Relaxed crystal structures

ThBeSbN (P4/nmm), relaxed in r2SCAN:
{"group": "P4/nmm", "origin": 2, "cell": {"a": 4.094, "c": 9.443}, "sites": [["Th", "2c", 0.25, 0.25, 0.3786], ["Be", "2a", 0.75, 0.25, 0], ["Sb", "2c", 0.25, 0.25, 0.8419], ["N", "2b", 0.75, 0.25, 0.5]]}

SrBeSbF (P4/nmm), relaxed in r2SCAN:
{"group": "P4/nmm", "origin": 2, "cell": {"a": 4.134, "c": 9.399}, "sites": [["Sr", "2c", 0.25, 0.25, 0.3529], ["Be", "2a", 0.75, 0.25, 0], ["Sb", "2c", 0.25, 0.25, 0.8432], ["F", "2b", 0.75, 0.25, 0.5]]}

ThZnSbN (P4/nmm), relaxed in r2SCAN:
{"group": "P4/nmm", "origin": 2, "cell": {"a": 4.184, "c": 9.693}, "sites": [["Th", "2c", 0.25, 0.25, 0.3853], ["Zn", "2a", 0.75, 0.25, 0], ["Sb", "2c", 0.25, 0.25, 0.8213], ["N", "2b", 0.75, 0.25, 0.5]]}

PaMnCSb (P4/nmm), relaxed in r2SCAN:
{"group": "P4/nmm", "origin": 2, "cell": {"a": 4.136, "c": 9.379}, "sites": [["Pa", "2c", 0.25, 0.25, 0.3864], ["Mn", "2a", 0.75, 0.25, 0], ["Sb", "2c", 0.25, 0.25, 0.8115], ["C", "2b", 0.75, 0.25, 0.5]]}

PaMgCSb (P4/nmm), relaxed in r2SCAN:
{"group": "P4/nmm", "origin": 2, "cell": {"a": 4.208, "c": 9.577}, "sites": [["Pa", "2c", 0.25, 0.25, 0.3918], ["Mg", "2a", 0.75, 0.25, 0], ["Sb", "2c", 0.25, 0.25, 0.802], ["C", "2b", 0.75, 0.25, 0.5]]}

LiThSbO (P4/nmm), relaxed in r2SCAN:
{"group": "P4/nmm", "origin": 2, "cell": {"a": 4.115, "c": 9.522}, "sites": [["Th", "2c", 0.25, 0.25, 0.3652], ["Li", "2a", 0.75, 0.25, 0], ["Sb", "2c", 0.25, 0.25, 0.8062], ["O", "2b", 0.75, 0.25, 0.5]]}

PaBeCSb (P4/nmm), relaxed in r2SCAN:
{"group": "P4/nmm", "origin": 2, "cell": {"a": 4.027, "c": 9.211}, "sites": [["Pa", "2c", 0.25, 0.25, 0.3796], ["Be", "2a", 0.75, 0.25, 0], ["Sb", "2c", 0.25, 0.25, 0.834], ["C", "2b", 0.75, 0.25, 0.5]]}
